Relaxed point defects in Bi2W2O9 (Pbcn)

Each is one defect in a periodic cell, named by the atoms that it adds and removes. Nearby atoms may have rearranged, and its site needn't be the most stable one. Unless it was free, the lattice is the bulk crystal's, which may come from another functional.

One interstitial Cl atom (Bi32ClO144W32, charge -1), loosely relaxed in r2SCAN:
209
Lattice="0 0 10.9161 0 -10.8728 5.4581 23.8366 0 0" pbc="T T T"
O 22.281 -0.243 0.411
O 17.848 -0.063 0.48
Bi 4.681 -1.248 0.74
W 10.087 -1.354 0.904
O 8.284 -1.718 1.24
O 11.923 -1.178 1.339
O 15.572 -1.758 1.497
W 13.776 -1.349 1.78
Bi 19.135 -1.255 1.975
O 10.311 -2.946 2.334
O 5.955 -2.782 2.251
O 1.571 -0.231 2.329
O 5.962 -0.064 2.254
O 2.112 -2.889 2.695
O 9.832 -0.129 2.662
O 14.03 -5.301 2.806
O 21.727 -2.567 2.77
O 22.255 -5.228 3.134
O 13.49 -2.519 3.077
O 17.834 -5.388 3.202
O 17.877 -2.661 3.203
Bi 4.678 -4.199 3.468
Bi 7.237 -1.477 3.468
W 1.821 -6.827 3.646
W 1.82 -1.391 3.647
W 10.092 -4.102 3.659
O 3.616 -6.416 3.976
O 8.297 -3.692 3.996
O 3.615 -0.981 3.976
O 0.002 -7.126 4.091
O 11.921 -4.398 4.093
O -0.001 -1.689 4.091
O 20.209 -6.438 4.249
O 15.538 -3.64 4.185
O 20.215 -0.994 4.223
W 22 -6.825 4.549
W 13.748 -4.029 4.537
W 21.998 -1.39 4.547
Bi 19.108 -4.227 4.698
Bi 16.591 -1.468 4.719
Bi 16.46 -7.022 4.787
O 5.947 -8.102 4.978
O 10.301 -7.9 5.014
O 5.96 -5.382 4.978
O 5.95 -2.664 4.976
O 10.367 -2.475 5.048
O 1.562 -5.207 5.051
O 9.846 -10.722 5.393
O 2.105 -7.986 5.433
O 9.827 -5.235 5.441
O 2.105 -2.549 5.432
O 21.745 -8.339 5.489
O 21.736 -2.898 5.494
O 13.992 -0.13 5.52
O 14.146 -7.937 5.56
O 14.099 -5.436 5.577
O 13.462 -2.831 5.809
O 22.275 -5.677 5.869
O 17.847 -5.507 5.938
O 17.863 -2.787 5.93
O 22.265 -0.237 5.866
O 17.89 -0.085 5.926
O 17.854 -8.237 5.958
Bi 7.25 -9.394 6.183
Bi 4.673 -6.683 6.194
Bi 7.246 -3.963 6.192
Bi 4.673 -1.251 6.197
W 1.822 -9.496 6.374
W 10.1 -6.761 6.36
W 1.821 -4.059 6.374
W 10.092 -1.33 6.371
Cl 12.242 -9.404 6.477
O 3.618 -9.903 6.693
O 8.287 -7.142 6.669
O 3.617 -4.465 6.695
O 8.289 -1.75 6.669
O 0.003 -9.195 6.831
O 11.955 -6.52 6.757
O 0.002 -3.757 6.83
O 20.217 -9.9 6.934
O 11.891 -1.008 6.858
O 20.218 -4.471 6.95
O 15.528 -1.705 6.957
O 15.691 -6.963 7.167
W 22.002 -9.499 7.271
W 13.815 -6.748 7.256
W 22.002 -4.063 7.274
W 13.739 -1.305 7.295
Bi 19.129 -6.685 7.422
Bi 16.592 -4.007 7.438
Bi 19.13 -1.276 7.43
Bi 16.592 -9.399 7.487
O 5.952 -8.218 7.703
O 5.956 -5.504 7.713
O 5.947 -2.78 7.703
O 5.961 -0.065 7.71
O 1.57 -5.668 7.787
O 10.334 -2.934 7.783
O 1.571 -0.231 7.787
O 10.246 -8.296 7.852
O 9.836 -5.596 8.132
O 9.748 -0.163 8.132
O 2.117 -8.325 8.154
O 21.727 -8.003 8.227
O 13.946 -5.224 8.209
O 2.116 -2.889 8.154
O 21.72 -2.566 8.231
O 14.059 -10.767 8.26
O 22.258 -10.662 8.586
O 13.57 -7.91 8.571
O 22.269 -5.223 8.59
O 13.482 -2.491 8.586
O 17.865 -10.813 8.658
O 17.904 -8.113 8.685
O 17.876 -5.386 8.669
O 17.88 -2.687 8.655
Bi 4.678 -9.635 8.923
Bi 7.234 -6.916 8.917
Bi 4.675 -4.198 8.924
Bi 7.241 -1.483 8.916
W 10.064 -9.524 9.12
W 1.821 -6.827 9.105
W 10.084 -4.102 9.095
W 1.822 -1.391 9.106
O 8.26 -9.16 9.445
O 3.614 -6.414 9.436
O 8.276 -3.725 9.402
O 3.616 -0.982 9.436
O 11.912 -9.794 9.53
O 0.001 -7.131 9.549
O 0 -1.693 9.546
O 11.897 -4.383 9.576
O 15.553 -9.153 9.701
O 20.22 -6.424 9.679
O 15.542 -3.733 9.659
O 20.216 -0.983 9.696
W 13.741 -9.523 9.996
W 22 -6.825 10.005
W 13.748 -4.113 9.985
W 22.002 -1.388 10.006
Bi 19.15 -9.619 10.198
Bi 16.596 -6.926 10.164
Bi 19.142 -4.188 10.171
Bi 16.571 -1.464 10.168
O 5.957 -10.817 10.443
O 5.945 -8.097 10.435
O 5.962 -5.381 10.438
O 5.953 -2.663 10.435
O 1.563 -10.643 10.509
O 10.324 -7.918 10.525
O 1.56 -5.207 10.509
O 10.302 -2.504 10.495
O 9.812 -10.695 10.877
O 21.729 -8.336 10.95
O 2.106 -7.986 10.891
O 9.797 -5.254 10.884
O 21.735 -2.899 10.949
O 2.102 -2.549 10.891
O 14.144 -0.203 10.896
O 14.009 -5.608 10.951
O 13.471 -8.35 11.288
O 22.271 -5.677 11.326
O 13.532 -2.947 11.298
O 17.884 -8.208 11.401
O 17.865 -5.498 11.387
O 17.883 -2.778 11.391
Bi 7.238 -3.969 11.647
Bi 7.23 -9.398 11.657
Bi 4.673 -6.681 11.655
W 1.823 -9.496 11.832
W 10.071 -6.76 11.838
W 1.819 -4.059 11.832
O 8.264 -7.144 12.139
O 3.617 -9.903 12.154
O 3.616 -4.464 12.151
O 0.001 -9.195 12.285
O 11.898 -6.466 12.297
O -0.001 -3.763 12.288
O 20.215 -9.898 12.416
O 15.528 -7.185 12.402
O 20.215 -4.461 12.405
W 22.004 -9.497 12.735
W 13.739 -6.775 12.73
W 21.997 -4.066 12.734
Bi 19.09 -6.712 12.906
Bi 16.585 -3.967 12.899
Bi 16.527 -9.424 12.959
O 10.28 -8.359 13.229
O 5.942 -8.215 13.168
O 1.571 -5.668 13.244
O 5.964 -5.495 13.165
O 2.115 -8.326 13.612
O 9.789 -5.596 13.62
O 14.013 -10.693 13.716
O 21.729 -8 13.689
O 22.265 -10.66 14.048
O 13.491 -7.974 14
O 17.861 -10.847 14.119
O 17.844 -8.123 14.135
Bi 4.677 -9.638 14.389
Bi 7.239 -6.921 14.383
W 10.081 -9.542 14.539
O 11.934 -9.825 14.799
O 8.274 -9.15 14.891
O 15.588 -9.25 15.074
W 13.699 -9.495 15.53
Bi 19.12 -9.636 15.618
O 5.966 -10.818 15.898
O 1.561 -10.644 15.967

One interstitial Cl atom (Bi32ClO144W32, charge +1), loosely relaxed in r2SCAN:
209
Lattice="0 0 10.9161 0 -10.8728 5.4581 23.8366 0 0" pbc="T T T"
O 22.266 -0.234 0.407
O 17.876 -0.058 0.466
Bi 4.661 -1.24 0.765
W 10.083 -1.343 0.921
O 8.288 -1.7 1.219
O 15.55 -1.768 1.438
O 11.924 -1.138 1.416
W 13.766 -1.382 1.813
Bi 19.184 -1.239 1.971
O 10.288 -2.918 2.347
O 5.945 -2.764 2.269
O 1.571 -0.22 2.332
O 5.952 -0.049 2.271
O 2.111 -2.879 2.696
O 9.826 -0.093 2.669
O 14.041 -5.28 2.759
O 21.717 -2.555 2.765
O 22.266 -5.212 3.13
O 13.54 -2.522 3.141
O 17.904 -5.378 3.192
O 17.904 -2.668 3.185
Bi 7.202 -6.9 3.498
Bi 4.666 -4.182 3.485
Bi 7.207 -1.462 3.507
W 1.83 -6.816 3.647
W 1.826 -1.381 3.647
W 10.07 -4.087 3.66
O 3.62 -6.41 3.98
O 8.284 -3.693 4.013
O 3.617 -0.977 3.978
O 0.001 -7.123 4.09
O 11.918 -4.385 4.055
O 23.833 -1.686 4.091
O 20.22 -6.418 4.216
O 20.215 -0.975 4.217
O 15.542 -3.734 4.263
W 22.017 -6.822 4.545
W 13.75 -4.151 4.498
W 22.012 -1.383 4.544
Bi 16.623 -6.897 4.685
Bi 19.194 -4.193 4.706
Bi 16.63 -1.479 4.677
O 5.928 -8.097 4.997
O 10.294 -7.883 5.046
O 5.951 -5.376 4.996
O 5.937 -2.658 4.997
O 1.565 -5.201 5.055
O 10.367 -2.476 5.065
O 9.872 -10.699 5.416
O 2.106 -7.979 5.432
O 13.975 -5.653 5.449
O 9.848 -5.215 5.449
O 2.102 -2.542 5.432
O 13.98 -0.211 5.442
O 21.732 -8.331 5.485
O 21.725 -2.893 5.485
O 13.451 -8.543 5.885
O 17.884 -8.21 5.915
O 22.272 -5.672 5.865
O 17.889 -5.49 5.925
O 13.452 -2.988 5.863
O 17.912 -2.771 5.913
O 22.271 -0.235 5.865
O 17.879 -0.047 5.917
Bi 7.208 -9.393 6.22
Bi 4.656 -6.675 6.216
Bi 7.217 -3.967 6.22
Bi 4.658 -1.243 6.221
W 1.826 -9.488 6.374
W 10.045 -6.739 6.381
W 1.826 -4.051 6.374
W 10.065 -1.334 6.381
Cl 12.199 -9.313 6.636
O 8.242 -7.09 6.64
O 3.618 -9.893 6.699
O 3.619 -4.451 6.7
O 8.278 -1.714 6.665
O 0 -9.186 6.828
O 11.918 -6.505 6.848
O -0.002 -3.748 6.826
O 20.215 -9.891 6.943
O 15.51 -7.169 6.867
O 20.22 -4.466 6.939
O 15.538 -1.775 6.872
O 11.921 -1.034 6.85
W 13.729 -1.469 7.149
W 22.013 -9.489 7.271
W 13.756 -6.714 7.282
W 22.013 -4.053 7.272
Bi 16.62 -9.404 7.417
Bi 19.18 -6.688 7.433
Bi 16.654 -3.978 7.409
Bi 19.191 -1.243 7.439
O 5.933 -8.206 7.728
O 5.947 -5.49 7.732
O 5.938 -2.771 7.727
O 5.94 -0.056 7.735
O 1.572 -5.656 7.79
O 10.317 -2.898 7.804
O 1.572 -0.22 7.791
O 10.151 -8.265 7.89
O 9.788 -5.556 8.137
O 9.796 -0.14 8.139
O 14.083 -10.755 8.216
O 2.115 -8.315 8.152
O 21.726 -7.99 8.221
O 14.064 -5.203 8.177
O 2.11 -2.879 8.154
O 21.717 -2.555 8.222
O 17.885 -10.818 8.645
O 22.262 -10.649 8.586
O 17.889 -8.101 8.644
O 13.576 -7.854 8.633
O 22.264 -5.212 8.589
O 17.915 -2.673 8.644
O 13.516 -2.488 8.569
O 17.893 -5.389 8.651
Bi 4.659 -9.627 8.948
Bi 4.66 -4.188 8.944
Bi 7.197 -6.901 8.962
Bi 7.203 -1.466 8.962
W 1.829 -6.817 9.105
W 10.085 -4.08 9.112
W 1.825 -1.381 9.106
W 10.032 -9.506 9.162
O 3.619 -6.409 9.436
O 3.616 -0.978 9.441
O 11.911 -9.766 9.511
O 8.233 -9.176 9.508
O 0.002 -7.122 9.549
O 11.929 -4.385 9.506
O 8.295 -3.688 9.459
O 23.831 -1.684 9.549
O 15.542 -9.155 9.712
O 20.218 -6.423 9.676
O 15.544 -3.706 9.708
O 20.213 -0.98 9.675
W 13.742 -9.542 9.999
W 22.017 -6.822 10.002
W 13.752 -4.117 10.006
W 22.01 -1.384 10.002
Bi 19.188 -9.636 10.142
Bi 16.607 -6.91 10.155
Bi 19.194 -4.214 10.161
Bi 16.628 -1.507 10.156
O 5.948 -10.816 10.461
O 1.563 -10.638 10.512
O 5.926 -8.091 10.461
O 5.962 -5.377 10.452
O 1.566 -5.201 10.513
O 5.94 -2.656 10.457
O 10.359 -2.49 10.521
O 10.327 -7.92 10.551
O 14.008 -0.278 10.828
O 9.838 -10.688 10.896
O 21.735 -8.332 10.941
O 2.106 -7.979 10.889
O 14.002 -5.647 10.911
O 9.842 -5.244 10.89
O 21.727 -2.893 10.944
O 2.098 -2.54 10.891
O 22.272 -5.672 11.322
O 13.475 -2.993 11.337
O 13.48 -8.427 11.352
O 17.904 -8.216 11.365
O 17.885 -5.5 11.383
O 17.911 -2.791 11.38
Bi 7.209 -9.395 11.686
Bi 4.661 -6.671 11.679
Bi 7.228 -3.958 11.673
W 1.826 -9.488 11.831
W 1.828 -4.05 11.832
W 10.068 -6.749 11.852
O 8.27 -7.13 12.141
O 3.618 -9.892 12.158
O 3.622 -4.444 12.153
O 0 -9.186 12.287
O 11.92 -6.488 12.31
O -0.002 -3.749 12.286
O 20.218 -9.892 12.388
O 15.541 -7.171 12.359
O 20.221 -4.468 12.396
W 22.012 -9.489 12.728
W 13.749 -6.791 12.713
W 22.015 -4.052 12.73
Bi 16.678 -9.405 12.816
Bi 19.199 -6.674 12.903
Bi 16.647 -3.983 12.865
O 5.92 -8.197 13.189
O 1.577 -5.655 13.248
O 5.954 -5.48 13.184
O 10.284 -8.341 13.26
O 14.112 -10.734 13.587
O 2.115 -8.314 13.611
O 9.79 -5.58 13.618
O 21.721 -7.99 13.679
O 22.257 -10.65 14.044
O 13.541 -7.942 14.044
O 17.89 -10.815 14.097
O 17.9 -8.102 14.1
Bi 4.653 -9.626 14.404
W 10.054 -9.521 14.561
O 11.941 -9.8 14.881
O 8.266 -9.157 14.907
W 13.813 -9.762 15.17
O 15.518 -9.111 15.209
Bi 19.169 -9.631 15.619
O 5.954 -10.814 15.919
O 1.562 -10.637 15.97

One interstitial Cl atom (Bi32ClO144W32, charge +3), loosely relaxed in r2SCAN:
209
Lattice="0 0 10.9161 0 -10.8728 5.4581 23.8366 0 0" pbc="T T T"
O 22.268 -0.23 0.403
O 17.903 -0.052 0.439
Bi 4.627 -1.228 0.798
W 10.051 -1.244 1.052
O 8.286 -1.701 1.19
O 15.534 -1.722 1.366
O 11.917 -1.025 1.374
W 13.765 -1.352 1.752
Bi 19.221 -1.245 1.945
O 5.911 -2.75 2.323
O 5.929 -0.041 2.32
O 1.585 -0.212 2.353
O 10.268 -2.628 2.597
O 14.083 -5.329 2.735
O 2.124 -2.872 2.714
O 21.722 -2.559 2.767
O 22.26 -5.218 3.124
O 17.929 -2.679 3.147
O 13.55 -2.493 3.087
O 17.906 -5.389 3.163
Bi 4.609 -4.181 3.521
Bi 7.169 -6.857 3.592
Bi 7.132 -1.435 3.602
W 1.828 -6.813 3.666
W 10.064 -4.036 3.67
W 1.827 -1.376 3.666
O 11.928 -4.397 3.938
O 3.626 -6.409 3.999
O 3.624 -0.967 4.007
O 0.003 -7.118 4.101
O 8.296 -3.724 4.101
O 0.005 -1.685 4.096
O 20.214 -6.426 4.204
O 20.219 -0.979 4.21
O 15.521 -3.717 4.266
W 13.762 -4.218 4.368
W 22.016 -6.822 4.542
W 22.018 -1.384 4.543
Bi 16.655 -6.917 4.622
Bi 16.666 -1.472 4.625
Bi 19.208 -4.198 4.677
O 5.936 -5.378 5.037
O 5.905 -2.649 5.046
O 5.929 -8.091 5.052
O 1.579 -5.197 5.076
O 9.924 -5.475 5.221
O 9.839 -0.042 5.187
O 10.422 -2.727 5.309
O 2.111 -7.972 5.45
O 13.951 -5.644 5.426
O 13.934 -0.237 5.355
O 21.736 -8.328 5.487
O 21.734 -2.891 5.486
O 2.109 -2.537 5.452
O 10.651 -8.322 5.564
O 13.22 -8.514 5.796
O 13.365 -3.013 5.777
O 17.904 -8.209 5.876
O 22.262 -5.667 5.859
O 17.885 -5.487 5.902
O 17.932 -2.763 5.877
O 22.273 -0.233 5.86
O 17.904 -0.038 5.886
Bi 7.189 -9.376 6.301
Cl 11.837 -9.053 6.336
Bi 4.628 -6.664 6.265
Bi 7.166 -3.939 6.292
Bi 4.608 -1.217 6.268
W 1.827 -9.479 6.394
W 1.823 -4.045 6.395
W 10.069 -1.365 6.384
O 8.34 -7.169 6.546
O 3.632 -9.876 6.729
W 10.017 -6.475 6.69
O 3.627 -4.444 6.731
O 8.289 -1.741 6.674
O 0.007 -9.183 6.835
O 15.464 -7.243 6.792
O 0.002 -3.751 6.837
O 15.512 -1.786 6.79
O 11.902 -0.963 6.838
O 20.22 -9.889 6.938
O 11.929 -6.419 6.876
O 20.214 -4.457 6.932
W 13.686 -1.612 6.989
W 22.015 -9.489 7.27
Bi 16.662 -9.441 7.348
W 13.78 -6.699 7.266
W 22.008 -4.056 7.27
Bi 19.194 -6.698 7.403
Bi 16.701 -3.976 7.356
Bi 19.233 -1.247 7.416
O 5.923 -8.181 7.785
O 1.586 -5.65 7.813
O 5.93 -5.479 7.785
O 5.898 -2.748 7.777
O 1.586 -0.213 7.81
O 5.931 -0.031 7.771
O 9.772 -10.701 7.893
O 9.719 -5.25 7.971
O 14.027 -10.683 8.104
O 10.323 -2.604 8.093
O 2.123 -8.31 8.172
O 10.178 -7.973 8.175
O 21.73 -7.992 8.224
O 14.157 -5.227 8.184
O 2.121 -2.873 8.173
O 21.724 -2.558 8.223
O 13.501 -2.533 8.48
O 17.912 -10.83 8.615
O 22.265 -10.652 8.583
O 17.898 -8.115 8.598
O 13.528 -7.885 8.559
O 17.9 -5.402 8.629
O 22.256 -5.218 8.584
O 17.947 -2.681 8.612
Bi 4.61 -9.621 8.967
Bi 4.607 -4.184 8.974
Bi 7.144 -1.451 9.037
Bi 7.117 -6.872 9.098
W 1.828 -6.813 9.126
W 1.831 -1.375 9.125
W 10.036 -9.424 9.217
O 11.898 -9.787 9.389
O 11.949 -4.43 9.422
W 10.137 -3.828 9.362
O 3.624 -6.409 9.474
O 3.628 -0.972 9.46
O 8.242 -9.164 9.572
O 0.006 -7.118 9.556
O 8.31 -3.664 9.559
O 0.005 -1.68 9.557
O 15.521 -9.171 9.679
O 20.213 -6.433 9.673
O 15.538 -3.665 9.724
O 20.219 -0.985 9.664
W 13.737 -9.557 9.938
W 22.016 -6.82 10
W 13.767 -4.104 9.985
W 22.018 -1.384 10.001
Bi 19.225 -9.637 10.099
Bi 16.644 -6.914 10.104
Bi 19.217 -4.216 10.126
Bi 16.663 -1.491 10.101
O 5.942 -10.823 10.494
O 1.575 -10.634 10.534
O 5.9 -8.087 10.523
O 5.944 -5.398 10.499
O 1.573 -5.194 10.534
O 5.91 -2.664 10.505
O 9.876 -0.044 10.648
O 9.865 -5.461 10.676
O 10.367 -8.182 10.816
O 10.444 -2.697 10.816
O 13.935 -0.26 10.764
O 21.742 -8.329 10.942
O 2.106 -7.972 10.911
O 14.023 -5.625 10.901
O 21.735 -2.892 10.945
O 2.109 -2.535 10.91
O 13.427 -8.433 11.282
O 17.934 -8.213 11.324
O 22.267 -5.666 11.317
O 13.409 -2.968 11.291
O 17.931 -2.781 11.342
O 17.885 -5.486 11.361
Bi 4.609 -6.666 11.742
Bi 7.17 -9.399 11.756
Bi 7.163 -3.96 11.761
W 1.826 -9.481 11.852
W 10.068 -6.776 11.883
W 1.823 -4.043 11.851
O 3.63 -9.875 12.181
O 8.283 -7.132 12.158
O 3.627 -4.448 12.183
O 0.004 -9.183 12.297
O 15.523 -7.215 12.294
O 11.941 -6.451 12.27
O 0.003 -3.745 12.298
O 20.221 -9.891 12.376
O 20.217 -4.462 12.39
W 13.748 -6.837 12.646
W 22.014 -9.489 12.726
W 22.013 -4.054 12.728
Bi 16.728 -9.437 12.751
Bi 16.699 -3.99 12.795
Bi 19.226 -6.675 12.883
O 5.929 -5.464 13.23
O 9.678 -10.745 13.339
O 5.928 -8.183 13.258
O 1.582 -5.65 13.269
O 9.781 -5.338 13.387
O 14.146 -10.778 13.488
O 2.119 -8.309 13.629
O 10.325 -8.046 13.555
O 21.722 -7.993 13.681
O 22.258 -10.653 14.039
O 13.512 -7.996 13.977
O 17.923 -10.822 14.065
O 17.921 -8.115 14.061
Bi 4.63 -9.607 14.448
W 10.073 -9.503 14.539
O 11.924 -9.894 14.781
W 13.831 -9.842 14.998
O 8.382 -9.036 15.086
O 15.486 -9.125 15.222
Bi 19.205 -9.636 15.587
O 5.956 -10.815 15.948
O 1.582 -10.633 15.992

One interstitial Cl atom (Bi32ClO144W32, atomic moments summing to 0.8 μB), loosely relaxed in r2SCAN:
209
Lattice="0 0 10.9161 0 -10.8728 5.4581 23.8366 0 0" pbc="T T T"
O 22.277 -0.241 0.412
O 17.86 -0.057 0.484
Bi 4.674 -1.247 0.74
W 10.081 -1.348 0.909
O 8.292 -1.717 1.226
O 11.935 -1.114 1.357
O 15.568 -1.785 1.514
W 13.782 -1.38 1.814
Bi 19.149 -1.248 1.983
O 10.33 -2.925 2.335
O 5.954 -2.774 2.252
O 1.569 -0.228 2.327
O 5.96 -0.056 2.252
O 2.109 -2.886 2.694
O 9.824 -0.117 2.661
O 14.029 -5.284 2.783
O 21.719 -2.565 2.772
O 22.26 -5.222 3.135
O 13.476 -2.517 3.127
O 17.859 -5.402 3.221
O 17.891 -2.673 3.207
Bi 7.226 -6.91 3.469
Bi 4.673 -4.19 3.468
Bi 7.225 -1.47 3.483
W 1.822 -6.823 3.643
W 10.091 -4.093 3.649
W 1.82 -1.387 3.644
O 3.615 -6.411 3.975
O 8.302 -3.686 3.987
O 3.614 -0.979 3.974
O 0.001 -7.126 4.089
O 11.921 -4.409 4.086
O 23.832 -1.688 4.092
O 20.215 -6.428 4.239
O 15.534 -3.673 4.208
O 20.212 -0.987 4.227
W 13.745 -4.077 4.539
W 22.002 -1.387 4.549
W 22.007 -6.824 4.551
Bi 16.59 -6.921 4.735
Bi 19.156 -4.201 4.712
Bi 16.601 -1.477 4.714
O 5.942 -8.098 4.978
O 10.321 -7.909 5.023
O 5.956 -5.378 4.976
O 5.948 -2.661 4.978
O 10.375 -2.48 5.046
O 1.56 -5.203 5.05
O 9.85 -10.715 5.39
O 2.104 -7.983 5.43
O 9.833 -5.239 5.428
O 2.101 -2.545 5.431
O 21.74 -8.337 5.491
O 14.066 -5.537 5.528
O 21.73 -2.897 5.493
O 13.996 -0.156 5.493
O 13.815 -8.142 5.696
O 13.464 -2.91 5.848
O 17.879 -8.218 5.944
O 22.276 -5.675 5.87
O 17.874 -5.498 5.934
O 17.882 -2.786 5.935
O 22.266 -0.237 5.869
O 17.878 -0.074 5.932
Bi 7.23 -9.395 6.195
Bi 4.665 -6.678 6.192
Bi 7.238 -3.965 6.198
Bi 4.666 -1.246 6.2
W 1.822 -9.493 6.371
W 10.087 -6.759 6.358
W 1.821 -4.056 6.372
W 10.09 -1.336 6.366
Cl 12.227 -9.481 6.506
O 3.616 -9.9 6.692
O 8.281 -7.131 6.655
O 3.616 -4.46 6.692
O 8.293 -1.748 6.659
O 0 -9.192 6.833
O 11.939 -6.516 6.799
O -0.002 -3.752 6.831
O 11.907 -1.021 6.848
O 20.217 -9.899 6.936
O 20.218 -4.469 6.944
O 15.528 -1.739 6.93
O 15.628 -7.031 7.052
W 22.006 -9.496 7.274
W 13.797 -6.711 7.276
W 22.007 -4.059 7.276
W 13.74 -1.339 7.268
Bi 19.16 -6.683 7.449
Bi 16.612 -3.986 7.442
Bi 19.146 -1.252 7.44
Bi 16.608 -9.389 7.467
O 5.948 -8.214 7.706
O 5.954 -5.498 7.711
O 5.948 -2.779 7.704
O 5.954 -0.061 7.711
O 1.569 -5.664 7.785
O 10.337 -2.919 7.789
O 1.57 -0.227 7.787
O 10.231 -8.292 7.854
O 9.822 -5.578 8.125
O 9.753 -0.154 8.12
O 14.085 -10.771 8.248
O 2.115 -8.321 8.151
O 21.722 -7.999 8.228
O 13.988 -5.202 8.219
O 2.113 -2.885 8.152
O 21.717 -2.564 8.232
O 22.257 -10.659 8.589
O 13.559 -7.896 8.577
O 22.264 -5.221 8.59
O 13.49 -2.477 8.597
O 17.866 -10.814 8.659
O 17.899 -8.103 8.68
O 17.882 -5.381 8.668
O 17.888 -2.673 8.66
Bi 4.67 -9.632 8.926
Bi 7.222 -6.909 8.927
Bi 4.67 -4.193 8.924
Bi 7.233 -1.477 8.922
W 10.058 -9.517 9.128
W 1.823 -6.823 9.102
W 10.087 -4.094 9.095
W 1.821 -1.387 9.103
O 3.614 -6.411 9.433
O 8.287 -3.703 9.414
O 3.614 -0.98 9.436
O 11.918 -9.791 9.513
O 8.258 -9.158 9.46
O -0.001 -7.129 9.549
O 23.833 -1.691 9.547
O 11.909 -4.38 9.564
O 15.55 -9.14 9.699
O 20.218 -6.421 9.683
O 15.539 -3.706 9.686
O 20.213 -0.98 9.695
W 13.744 -9.528 9.995
W 22.008 -6.826 10.007
W 13.746 -4.104 10.008
W 22.004 -1.388 10.009
Bi 19.156 -9.63 10.191
Bi 16.599 -6.921 10.179
Bi 19.164 -4.196 10.179
Bi 16.602 -1.48 10.165
O 5.955 -10.817 10.442
O 5.939 -8.094 10.436
O 5.961 -5.38 10.436
O 5.951 -2.66 10.435
O 1.559 -10.64 10.508
O 10.33 -7.919 10.525
O 1.559 -5.204 10.508
O 10.33 -2.497 10.508
O 9.825 -10.697 10.876
O 21.729 -8.335 10.95
O 2.104 -7.982 10.888
O 14.018 -5.616 10.937
O 9.802 -5.252 10.873
O 2.097 -2.545 10.889
O 14.132 -0.274 10.861
O 21.728 -2.898 10.951
O 13.473 -8.372 11.305
O 22.272 -5.676 11.327
O 13.505 -2.965 11.341
O 17.884 -8.214 11.406
O 17.881 -5.503 11.398
O 17.893 -2.784 11.396
Bi 7.225 -9.393 11.661
Bi 4.666 -6.678 11.656
Bi 7.231 -3.969 11.652
W 1.822 -9.493 11.829
W 10.072 -6.754 11.832
W 1.82 -4.056 11.829
O 3.616 -9.9 12.149
O 8.268 -7.142 12.134
O 3.616 -4.456 12.147
O -0.002 -9.192 12.288
O 11.902 -6.463 12.283
O 23.833 -3.757 12.288
O 20.212 -9.896 12.41
O 15.53 -7.188 12.403
O 20.216 -4.471 12.407
W 22.007 -9.495 12.736
W 13.735 -6.776 12.732
W 22.004 -4.062 12.736
Bi 16.559 -9.404 12.925
Bi 19.136 -6.703 12.905
Bi 16.606 -3.976 12.9
O 10.286 -8.35 13.231
O 5.935 -8.207 13.169
O 1.571 -5.664 13.242
O 5.96 -5.488 13.164
O 2.115 -8.321 13.609
O 9.792 -5.581 13.602
O 14.049 -10.704 13.677
O 21.724 -7.997 13.688
O 22.26 -10.658 14.049
O 13.477 -7.948 14.017
O 17.861 -10.829 14.125
O 17.86 -8.11 14.134
Bi 4.669 -9.633 14.388
W 10.066 -9.536 14.53
O 11.941 -9.859 14.772
O 8.274 -9.147 14.881
O 15.515 -9.185 15.092
W 13.713 -9.618 15.443
Bi 19.147 -9.638 15.632
O 5.962 -10.815 15.899
O 1.558 -10.64 15.966
